Relaxed surfaces of Ag2SiTe2Se (Cmc21)

Miller indices refer to the conventional cell with roughly a = 13.2 Å, b = 7.6 Å, c = 7.0 Å. A slab's termination, or an adsorbate's site, needn't be the most stable one. Unless it was free, the lattice is the bulk crystal's, which may come from another functional.

A (100) slab (8 Ag, 4 Se, 4 Si and 8 Te atoms), relaxed in r2SCAN:
24
Lattice="6.9075 0 0 0 7.5115 0 0 0 25.1197" pbc="T T F"
Te 0.741 1.584 7.16
Te 4.195 5.928 7.16
Ag 3.151 0.744 8.149
Ag 6.605 6.768 8.149
Si 0.164 2.668 9.286
Se 4.619 2.722 9.316
Se 1.166 4.79 9.316
Si 3.618 4.844 9.286
Ag 3.52 1.201 11.225
Ag 0.066 6.311 11.225
Te 0.783 1.465 11.37
Te 4.236 6.046 11.37
Te 4.236 2.29 13.749
Te 0.783 5.221 13.749
Ag 0.066 2.555 13.895
Ag 3.52 4.957 13.895
Se 1.166 1.034 15.804
Si 3.618 1.088 15.834
Si 0.164 6.423 15.834
Se 4.619 6.478 15.804
Ag 6.605 3.012 16.97
Ag 3.151 4.499 16.97
Te 4.195 2.172 17.96
Te 0.741 5.339 17.96

A (110) slab (8 Ag, 4 Se, 4 Si and 8 Te atoms), relaxed in r2SCAN:
24
Lattice="6.9075 0 0 0 7.5696 0 0 0 25.6237" pbc="T T F"
Te 4.183 1.075 7.11
Se 1.102 6.107 7.095
Si 3.099 6.609 7.838
Ag 6.657 0.532 8.203
Te 4.306 5.015 9.249
Ag 3.472 2.297 9.526
Ag 0.14 5.416 9.462
Te 0.729 2.577 9.8
Ag 3.605 6.386 11.569
Se 4.6 1.331 11.862
Si 0.16 1.368 11.883
Te 0.853 6.553 11.875
Si 3.614 2.359 13.741
Te 4.307 4.743 13.749
Se 1.146 2.396 13.762
Ag 0.151 4.91 14.055
Te 4.182 1.15 15.824
Ag 0.018 1.43 16.098
Ag 3.594 5.88 16.161
Te 0.852 6.281 16.374
Ag 3.204 3.195 17.421
Si 6.552 4.687 17.786
Te 0.729 2.652 18.513
Se 4.556 5.189 18.529

A (010) slab (12 Ag, 6 Se, 6 Si and 12 Te atoms), relaxed in r2SCAN with the first 12 atoms held:
36
Lattice="6.9075 0 0 0 13.1443 0 0 0 23.5713" pbc="T T F"
Se 1.081 6.572 10.956
Si 3.539 6.572 10.998
Ag 3.461 1.958 11.11
Ag 3.461 11.187 11.11
Te 0.717 2.074 11.384
Te 0.717 11.07 11.384
Te 4.171 4.498 12.187
Te 4.171 8.646 12.187
Ag 0.008 4.614 12.462
Ag 0.008 8.53 12.462
Si 0.085 0 12.573
Se 4.535 0 12.616
Se 1.155 0 7.16
Te 0.493 4.598 7.376
Te 0.493 8.547 7.376
Si 3.136 0 8.06
Ag 3.007 4.246 8.278
Ag 3.007 8.898 8.278
Te 4.484 1.993 8.47
Te 4.484 11.151 8.47
Ag 0.485 2.122 8.63
Ag 0.485 11.022 8.63
Si 0.038 6.572 8.797
Se 4.414 6.572 8.85
Se 0.96 0 14.721
Si 3.492 0 14.774
Ag 3.939 4.45 14.942
Ag 3.939 8.695 14.942
Te 1.03 4.579 15.101
Te 1.03 8.566 15.101
Ag 6.461 2.326 15.293
Ag 6.461 10.818 15.293
Si 6.59 6.572 15.512
Te 3.946 1.974 16.195
Te 3.946 11.17 16.195
Se 4.609 6.572 16.411

A (101) slab (16 Ag, 8 Se, 8 Si and 16 Te atoms), relaxed in r2SCAN with the first 18 atoms held:
48
Lattice="7.5115 0 0 0 14.8487 0 0 0 26.055" pbc="T T F"
Ag 6.309 1.729 11.505
Se 6.464 6.921 11.544
Ag 4.958 9.154 11.505
Se 4.804 14.346 11.544
Te 1.477 1.502 12.187
Te 2.279 8.927 12.187
Ag 2.554 4.081 12.74
Ag 1.202 11.506 12.74
Te 5.232 3.648 13.315
Te 6.035 11.073 13.315
Si 6.421 5.778 13.72
Si 4.846 13.202 13.72
Ag 1.202 0.123 14.562
Se 1.048 5.315 14.601
Ag 2.554 7.547 14.562
Se 2.708 12.739 14.601
Te 5.232 7.32 15.244
Te 6.035 14.744 15.244
Te 4.937 7.198 6.817
Te 6.33 14.623 6.817
Si 5.207 1.272 8.3
Si 6.06 8.696 8.3
Se 2.92 0.95 8.551
Se 0.836 8.374 8.551
Te 6 3.405 9.123
Te 5.267 10.83 9.123
Ag 1.196 2.965 9.384
Ag 2.56 10.39 9.384
Ag 4.686 6.837 9.509
Ag 6.581 14.262 9.509
Te 2.467 5.336 10.245
Te 1.289 12.76 10.245
Si 1.083 7.369 10.659
Si 2.673 14.793 10.659
Ag 5.315 2.611 15.873
Ag 5.952 10.035 15.873
Te 2.531 2.179 16.056
Te 1.224 9.604 16.056
Si 1.127 4.105 16.838
Si 2.629 11.529 16.838
Ag 4.883 5.328 17.111
Ag 6.384 12.753 17.111
Ag 1.671 0.21 17.545
Ag 2.084 7.634 17.545
Se 6.704 3.569 17.802
Se 4.564 10.993 17.802
Te 2.539 5.267 18.551
Te 1.216 12.691 18.551
